Relaxed structures from a DFT study of N on O's site in a stack of monoclinic HfO2(010) between TiN(001) electrodes with 7.5 more O per nm²

They can include metastable forms and reference structures, such as a clean host or a free molecule. Learned potentials proposed many of the starting structures, and made any amorphous part.

A periodic cell (Hf56N61O127Ti60), relaxed in r2SCAN:
304
Lattice="10.59 0 0 3.6134 10.0883 0 0.1705 -0.6816 30.7804" pbc="T T T"
Ti 1.589 4.238 0.005
Ti 3.893 5.967 0.026
Ti 12.763 8.48 0.037
Ti 3.305 1.726 0.156
N 10.105 4.84 0.217
N 5.963 5.487 0.239
N 8.29 7.233 0.159
N 9.6 0.362 0.338
N 1.232 2.169 0.32
N 7.581 3.089 0.334
N 3.597 3.854 0.299
N 12.447 6.37 0.268
N 4.274 7.973 0.341
N 10.72 8.883 0.259
N 6.588 9.7 0.348
N 5.314 1.435 0.355
Ti 10.035 4.717 2.125
Ti 8.33 7.221 2.099
Ti 7.704 3.011 2.23
Ti 9.465 0.488 2.288
N 7.404 0.909 2.257
Ti 5.355 1.332 2.332
Ti 1.186 2.172 2.305
N 12.104 4.276 2.281
N 8.03 5.138 2.296
Ti 5.989 5.533 2.279
N 3.912 5.944 2.312
Ti 12.421 6.375 2.311
N 12.755 8.462 2.325
Ti 10.671 8.899 2.253
Ti 6.608 9.679 2.317
N 0.939 0.045 2.369
N 3.276 1.743 2.351
N 9.75 2.607 2.391
N 5.647 3.444 2.389
Ti 3.624 3.86 2.364
N 10.362 6.798 2.383
N 6.307 7.609 2.388
Ti 4.254 8.033 2.364
N 8.649 9.296 2.364
Ti 12.085 4.289 4.437
Ti 0.914 0.066 4.483
N 9.45 0.486 4.46
Ti 7.397 0.905 4.471
N 5.344 1.323 4.483
Ti 3.29 1.744 4.458
N 1.218 2.173 4.457
Ti 9.74 2.62 4.459
N 7.71 3.018 4.484
Ti 5.677 3.435 4.488
N 3.587 3.852 4.465
N 10.066 4.697 4.454
Ti 8.046 5.107 4.484
N 5.984 5.524 4.472
Ti 3.909 5.949 4.47
N 12.424 6.374 4.47
Ti 10.361 6.791 4.458
N 8.342 7.201 4.488
Ti 6.323 7.61 4.504
N 4.23 8.046 4.476
Ti 12.731 8.462 4.453
N 10.698 8.88 4.458
Ti 8.667 9.278 4.483
N 6.599 9.725 4.485
N 0.929 0.067 6.591
Ti 9.439 0.477 6.611
N 3.265 1.765 6.572
Ti 1.209 2.219 6.626
N 9.758 2.602 6.577
N 5.652 3.436 6.617
Ti 3.563 3.865 6.578
N 12.1 4.289 6.553
N 8.046 5.1 6.559
Ti 5.987 5.522 6.632
N 3.905 5.954 6.629
N 10.378 6.76 6.646
Ti 4.193 8.038 6.577
N 12.76 8.454 6.552
N 8.657 9.29 6.551
Ti 6.631 9.727 6.638
N 7.391 0.901 6.686
Ti 5.329 1.322 6.656
Ti 7.737 3 6.69
Ti 12.418 6.365 6.663
N 6.303 7.622 6.66
Ti 10.704 8.887 6.713
Ti 10.078 4.677 6.844
Ti 8.372 7.181 6.817
N 9.48 0.374 8.588
N 5.19 1.449 8.604
N 1.229 2.2 8.594
N 3.542 3.926 8.601
N 4.22 8.044 8.641
N 10.83 8.807 8.607
N 6.585 9.729 8.621
N 7.688 3.014 8.685
N 5.96 5.529 8.672
N 12.444 6.409 8.704
N 8.303 7.057 8.725
Ti 0.899 0.082 8.787
N 10.119 4.666 8.785
Ti 5.644 3.419 8.906
Ti 3.924 5.933 8.917
Ti 6.229 7.66 8.937
Ti 7.495 0.838 9.031
Ti 3.156 1.96 9.177
Ti 10.374 6.88 9.305
Ti 12.803 8.385 9.274
Ti 9.697 2.627 9.522
Ti 12.145 4.182 9.492
Ti 7.993 5.098 9.609
Ti 8.326 9.84 9.714
O 6.436 0.337 10.48
O 1.061 0.382 10.524
O 8.644 1.306 10.605
O 2.732 3.047 10.681
O 5.572 3.311 10.677
O 3.74 0.84 10.789
O 10.903 3.102 10.826
O 3.951 5.871 10.815
O 11.317 7.821 10.805
O 6.051 7.939 10.804
O 9.34 6.176 10.864
O 8.626 3.741 10.977
O 11.979 5.31 11.021
O 13.645 8.414 11.009
O 6.908 5.533 11.073
O 8.549 8.594 11.102
Hf 10.276 4.726 12.008
Hf 5.165 4.766 12.02
Hf 4.814 9.117 11.954
Hf 10.263 9.152 12.063
Hf 12.862 6.831 12.166
Hf 7.591 7.069 12.224
Hf 2.977 1.947 12.392
Hf 8.306 2.109 12.403
O 6.796 0.855 13.025
O 1.466 0.765 13.058
O 4.424 3.253 13.269
O 11.369 5.89 13.329
O 6.1 5.986 13.319
O 9.734 3.288 13.423
O 3.479 5.659 13.408
O 8.747 5.73 13.448
O 3.677 8.204 13.439
O 6.366 8.442 13.364
O 11.679 8.355 13.386
O 1.82 3.23 13.514
O 7.06 3.351 13.466
O 9.03 8.271 13.494
O 9.383 0.823 13.616
O 4.108 0.808 13.681
Hf 11.013 1.937 14.445
Hf 5.704 1.96 14.424
Hf 4.92 7.002 14.578
Hf 10.23 6.97 14.585
Hf 3.056 4.193 14.891
Hf 8.346 4.22 14.922
Hf 7.593 9.267 14.915
Hf 12.887 9.262 14.887
O 0.383 0.221 15.573
O 5.695 0.246 15.575
O 4.706 5.288 15.643
O 9.991 5.3 15.703
O 4.296 2.825 15.947
O 6.136 7.943 15.924
O 1.644 2.829 15.999
O 6.95 2.836 15.962
O 9.59 2.824 15.986
O 3.49 7.874 16.037
O 8.8 7.88 16.05
O 11.462 7.905 15.954
O 12.687 5.334 16.248
O 7.355 5.357 16.233
O 8.334 0.257 16.332
O 3.038 0.261 16.36
Hf 5.737 4.227 17.047
Hf 11.028 4.21 17.072
Hf 4.925 9.278 17.073
Hf 10.221 9.283 17.066
Hf 3.045 1.965 17.493
Hf 8.343 1.958 17.495
Hf 7.533 6.992 17.536
Hf 12.813 6.996 17.511
O 5.749 5.96 18.139
O 1.325 0.911 18.163
O 6.622 0.913 18.162
O 11.157 5.916 18.203
O 4.472 3.346 18.503
O 9.78 3.314 18.523
O 7.115 3.348 18.596
O 1.832 3.356 18.617
O 3.654 8.39 18.55
O 6.291 8.408 18.601
O 11.602 8.391 18.584
O 8.956 8.482 18.551
N 8.454 5.944 18.933
O 3.962 0.919 18.985
O 9.262 0.884 18.969
O 3.164 5.934 18.952
Hf 5.704 1.965 19.645
Hf 4.888 7.003 19.636
Hf 10.12 6.966 19.611
Hf 10.985 1.949 19.657
Hf 8.411 4.274 20.049
Hf 3.114 4.218 20.077
Hf 12.866 9.244 20.08
Hf 7.594 9.257 20.065
O 0.401 0.214 20.752
O 5.696 0.247 20.765
O 4.847 5.284 20.771
O 10.145 5.287 20.811
O 1.693 2.816 21.127
O 6.962 2.821 21.136
O 6.162 7.859 21.117
O 11.46 7.87 21.135
O 4.328 2.834 21.177
O 9.648 2.805 21.186
O 3.519 7.87 21.218
O 8.811 7.899 21.222
O 2.196 5.271 21.546
O 3.046 0.219 21.561
O 8.338 0.23 21.555
O 7.479 5.271 21.578
Hf 5.774 4.222 22.22
Hf 11.062 4.199 22.214
Hf 4.942 9.253 22.232
Hf 10.234 9.259 22.23
Hf 3.069 1.935 22.646
Hf 8.355 1.949 22.644
Hf 7.548 7.013 22.659
Hf 12.83 7 22.66
O 1.339 0.877 23.367
O 6.635 0.877 23.395
O 5.883 5.89 23.474
O 11.191 5.869 23.454
O 4.498 3.343 23.688
O 9.785 3.35 23.681
O 6.336 8.395 23.731
O 8.985 8.4 23.749
O 1.837 3.305 23.769
O 7.12 3.313 23.773
O 3.685 8.399 23.774
O 11.626 8.378 23.764
O 8.578 5.928 24.04
O 9.267 0.893 24.141
O 3.266 5.929 24.066
O 3.988 0.911 24.154
Hf 10.979 1.947 24.811
Hf 5.692 1.954 24.839
Hf 4.921 7.031 24.828
Hf 10.225 7.001 24.806
Hf 3.068 4.22 25.145
Hf 8.342 4.251 25.148
Hf 7.558 9.281 25.283
Hf 12.866 9.263 25.297
O 10.847 0.325 26.044
O 5.572 0.31 26.114
O 9.545 2.947 26.231
O 6.159 7.986 26.21
O 1.626 2.782 26.342
O 6.897 2.866 26.339
O 4.309 3.017 26.285
O 9.83 5.489 26.277
O 4.501 5.557 26.305
O 8.841 7.931 26.305
O 11.513 7.871 26.258
O 12.472 5.236 26.397
O 7.205 5.33 26.402
O 3.555 7.967 26.451
O 8.159 0.279 26.693
O 2.897 0.365 26.665
Hf 10.267 9.111 27.324
Hf 5.003 9.27 27.333
Hf 10.986 4.149 27.498
Hf 5.71 4.391 27.561
Hf 8.312 2.067 27.663
Hf 2.816 6.453 27.703
Hf 8.301 6.493 27.723
Hf 3.174 2.101 27.769
O 10.029 2.624 28.62
O 11.668 5.684 28.648
O 4.932 2.804 28.714
O 6.596 5.911 28.707
O 9.953 7.477 28.747
O 0.632 0.292 28.936
O 1.936 3.278 28.913
O 7.258 3.399 28.919
O 9.238 5.041 28.861
O 4.036 5.348 28.903
O 7.675 8.118 28.901
O 13.005 7.907 29.045
O 5.255 8.174 29.043
O 6.321 -0.177 29.122
O 3.316 0.748 29.198
O 8.529 0.79 29.24
Ti 10.249 1.381 30.012
Ti 10.584 6.12 30.117
Ti 6.431 7.042 30.235
Ti 8.883 8.591 30.207
Ti 5.774 2.832 30.449
Ti 8.203 4.337 30.42
Ti 4.828 9.263 30.549
Ti 7.474 0.29 30.693

A periodic cell (Hf56N61O127Ti60, net moment 0.6 μB), relaxed in HSE06:
304
Lattice="10.59 0 0 3.6134 10.0883 0 0.1705 -0.6816 30.7804" pbc="T T T"
Ti 1.638 4.276 0.032
Ti 3.902 5.926 0.053
Ti 12.738 8.434 0.071
Ti 3.294 1.728 0.177
N 10.106 4.871 0.243
N 8.277 7.275 0.187
N 1.23 2.139 0.349
N 3.589 3.846 0.327
N 5.989 5.496 0.257
N 12.451 6.367 0.281
N 10.732 8.814 0.289
N 9.594 0.352 0.363
N 5.304 1.408 0.379
N 7.584 3.072 0.358
N 4.283 7.973 0.372
N 6.549 9.706 0.379
Ti 10.01 4.737 2.087
Ti 8.329 7.228 2.103
Ti 9.476 0.45 2.274
N 7.4 0.89 2.254
Ti 5.362 1.294 2.31
Ti 1.148 2.199 2.307
Ti 7.677 2.987 2.325
N 12.096 4.26 2.286
N 8.029 5.146 2.303
Ti 5.992 5.56 2.284
N 3.926 5.924 2.312
N 12.76 8.461 2.34
Ti 10.662 8.906 2.259
N 0.924 0.054 2.389
N 3.274 1.754 2.364
N 9.766 2.589 2.403
N 5.638 3.442 2.386
Ti 3.676 3.832 2.401
Ti 12.434 6.356 2.373
N 10.351 6.786 2.41
N 6.306 7.596 2.4
Ti 4.253 8.013 2.366
N 8.652 9.294 2.376
Ti 6.597 9.687 2.367
Ti 12.068 4.329 4.427
Ti 0.931 0.013 4.488
N 9.438 0.479 4.464
Ti 7.398 0.941 4.477
N 5.347 1.315 4.482
Ti 3.294 1.672 4.458
N 1.228 2.154 4.453
Ti 9.716 2.649 4.455
N 7.717 3.02 4.473
Ti 5.7 3.387 4.484
N 3.579 3.854 4.457
N 10.063 4.689 4.456
Ti 8.047 5.069 4.479
N 5.987 5.507 4.473
Ti 3.904 5.988 4.473
N 12.415 6.369 4.477
Ti 10.365 6.753 4.457
N 8.334 7.202 4.485
Ti 6.344 7.661 4.503
N 4.232 8.04 4.472
Ti 12.717 8.4 4.454
N 10.704 8.86 4.456
Ti 8.647 9.288 4.492
N 6.6 9.714 4.484
N 9.775 2.585 6.548
N 12.093 4.271 6.534
N 8.047 5.105 6.535
N 12.77 8.457 6.543
N 8.664 9.282 6.544
N 0.92 0.068 6.583
Ti 9.461 0.466 6.603
N 3.263 1.768 6.551
Ti 1.2 2.251 6.616
Ti 7.709 2.976 6.609
N 5.643 3.433 6.602
Ti 3.595 3.844 6.558
Ti 5.978 5.531 6.633
N 3.911 5.942 6.625
Ti 12.421 6.335 6.588
N 10.371 6.745 6.634
N 6.304 7.603 6.647
Ti 4.177 8.02 6.551
Ti 6.626 9.726 6.591
N 7.391 0.876 6.685
Ti 5.325 1.31 6.687
Ti 10.705 8.898 6.69
Ti 8.386 7.157 6.835
Ti 10.065 4.663 6.856
N 9.484 0.394 8.566
N 5.163 1.469 8.578
N 1.256 2.198 8.562
N 3.524 3.92 8.564
N 5.967 5.503 8.631
N 4.228 8.044 8.622
N 10.859 8.778 8.57
N 6.595 9.717 8.602
N 7.68 2.998 8.66
N 12.43 6.369 8.698
N 8.294 7.02 8.697
Ti 0.908 0.045 8.76
N 10.124 4.638 8.76
Ti 5.692 3.421 8.878
Ti 3.893 5.961 8.877
Ti 6.196 7.669 8.925
Ti 7.533 0.805 8.989
Ti 3.128 2.008 9.145
Ti 12.846 8.379 9.232
Ti 10.457 6.912 9.262
Ti 9.671 2.635 9.528
Ti 12.13 4.226 9.471
Ti 8.007 5.146 9.598
Ti 8.287 9.87 9.718
O 6.441 0.306 10.409
O 1.06 0.371 10.484
O 8.639 1.319 10.584
O 2.704 3.056 10.643
O 5.57 3.339 10.633
O 3.734 0.875 10.761
O 10.886 3.116 10.786
O 3.932 5.872 10.776
O 9.343 6.181 10.811
O 11.312 7.821 10.799
O 6.041 7.945 10.785
O 8.622 3.749 10.953
O 11.967 5.306 11.002
O 6.915 5.551 11.034
O 13.648 8.412 10.986
O 8.531 8.612 11.072
Hf 4.802 9.127 11.93
Hf 10.256 4.743 11.982
Hf 5.149 4.788 11.975
Hf 10.257 9.159 12.028
Hf 12.852 6.847 12.143
Hf 7.582 7.088 12.203
Hf 2.969 1.97 12.375
Hf 8.307 2.117 12.386
O 1.454 0.786 13.024
O 6.783 0.87 12.977
O 4.43 3.269 13.236
O 11.354 5.911 13.295
O 6.084 6.006 13.272
O 6.359 8.453 13.348
O 9.737 3.298 13.404
O 3.474 5.673 13.39
O 8.742 5.741 13.428
O 3.668 8.214 13.424
O 11.667 8.373 13.373
O 1.829 3.232 13.517
O 7.074 3.343 13.47
O 9.02 8.277 13.464
O 9.374 0.84 13.618
O 4.095 0.833 13.673
Hf 11.011 1.945 14.439
Hf 5.703 1.969 14.408
Hf 4.917 7.011 14.559
Hf 10.224 6.983 14.566
Hf 3.062 4.207 14.881
Hf 8.353 4.227 14.911
Hf 7.591 9.282 14.9
Hf 12.886 9.271 14.876
O 0.383 0.227 15.56
O 5.698 0.252 15.553
O 4.714 5.297 15.625
O 9.997 5.309 15.685
O 4.298 2.84 15.934
O 11.46 7.915 15.942
O 6.135 7.955 15.908
O 1.645 2.843 15.995
O 6.951 2.849 15.958
O 9.591 2.839 15.978
O 3.491 7.887 16.028
O 8.799 7.897 16.035
O 12.691 5.339 16.245
O 7.358 5.361 16.227
O 8.333 0.261 16.33
O 3.037 0.267 16.354
Hf 5.741 4.236 17.042
Hf 11.03 4.223 17.068
Hf 4.929 9.285 17.067
Hf 10.223 9.293 17.059
Hf 3.043 1.971 17.488
Hf 8.342 1.963 17.491
Hf 7.536 6.995 17.529
Hf 12.814 7.003 17.505
O 5.754 5.967 18.134
O 1.33 0.916 18.16
O 6.626 0.919 18.158
O 11.161 5.924 18.198
O 4.472 3.346 18.498
O 9.781 3.313 18.519
O 3.656 8.389 18.547
O 8.957 8.48 18.545
O 7.114 3.347 18.596
O 1.831 3.355 18.618
O 6.293 8.407 18.596
O 11.604 8.392 18.58
N 8.457 5.95 18.931
O 3.966 0.925 18.982
O 9.266 0.89 18.969
O 3.166 5.941 18.953
Hf 5.701 1.968 19.646
Hf 4.887 7.003 19.637
Hf 10.118 6.968 19.613
Hf 10.983 1.951 19.659
Hf 3.114 4.226 20.079
Hf 8.413 4.281 20.052
Hf 7.595 9.264 20.065
Hf 12.867 9.252 20.081
O 0.396 0.217 20.756
O 5.69 0.251 20.768
O 4.842 5.287 20.773
O 10.141 5.289 20.815
O 1.691 2.826 21.133
O 6.961 2.829 21.142
O 6.16 7.869 21.119
O 11.46 7.881 21.138
O 4.326 2.844 21.181
O 9.647 2.816 21.192
O 3.517 7.88 21.225
O 8.808 7.91 21.228
O 3.04 0.223 21.564
O 8.333 0.234 21.561
O 2.191 5.273 21.553
O 7.473 5.274 21.582
Hf 5.773 4.225 22.228
Hf 11.061 4.205 22.225
Hf 4.943 9.257 22.239
Hf 10.235 9.265 22.237
Hf 3.065 1.936 22.654
Hf 8.352 1.95 22.653
Hf 7.543 7.012 22.666
Hf 12.825 7.001 22.667
O 1.341 0.88 23.376
O 6.636 0.882 23.402
O 5.878 5.894 23.479
O 11.186 5.874 23.462
O 4.497 3.339 23.699
O 9.785 3.343 23.696
O 6.333 8.391 23.738
O 1.836 3.303 23.782
O 7.12 3.314 23.786
O 3.681 8.394 23.787
O 8.982 8.395 23.759
O 11.623 8.375 23.77
O 3.258 5.93 24.084
O 8.569 5.929 24.06
O 3.987 0.914 24.168
O 9.267 0.895 24.16
Hf 10.981 1.942 24.827
Hf 4.912 7.026 24.84
Hf 10.215 7.003 24.82
Hf 5.692 1.955 24.854
Hf 3.07 4.221 25.164
Hf 8.344 4.251 25.169
Hf 7.556 9.284 25.296
Hf 12.863 9.262 25.311
O 5.572 0.306 26.124
O 10.852 0.313 26.058
O 6.145 7.995 26.211
O 6.908 2.859 26.349
O 4.316 3.019 26.303
O 9.557 2.953 26.258
O 9.831 5.488 26.299
O 4.505 5.552 26.321
O 8.834 7.931 26.33
O 11.494 7.89 26.258
O 1.632 2.782 26.356
O 12.484 5.228 26.437
O 7.218 5.318 26.442
O 3.546 7.959 26.482
O 8.162 0.276 26.721
O 2.9 0.356 26.701
Hf 10.264 9.115 27.345
Hf 5.005 9.258 27.354
Hf 10.995 4.141 27.526
Hf 5.716 4.385 27.59
Hf 8.324 2.066 27.684
Hf 2.832 6.437 27.744
Hf 3.181 2.104 27.794
Hf 8.322 6.482 27.755
O 10.044 2.615 28.652
O 4.931 2.806 28.735
O 11.66 5.682 28.678
O 6.61 5.921 28.738
O 9.955 7.475 28.772
O 1.942 3.278 28.936
O 7.266 3.389 28.924
O 9.234 5.038 28.913
O 4.061 5.34 28.928
O 7.698 8.115 28.95
O 0.642 0.267 28.97
O 13.026 7.879 29.096
O 5.288 8.178 29.083
O 6.361 -0.19 29.162
O 3.326 0.764 29.232
O 8.553 0.801 29.269
Ti 10.283 1.362 30.012
Ti 10.573 6.081 30.134
Ti 8.924 8.577 30.212
Ti 6.458 7.023 30.256
Ti 5.736 2.807 30.484
Ti 8.125 4.27 30.461
Ti 4.846 9.224 30.585
Ti 7.488 0.376 30.728
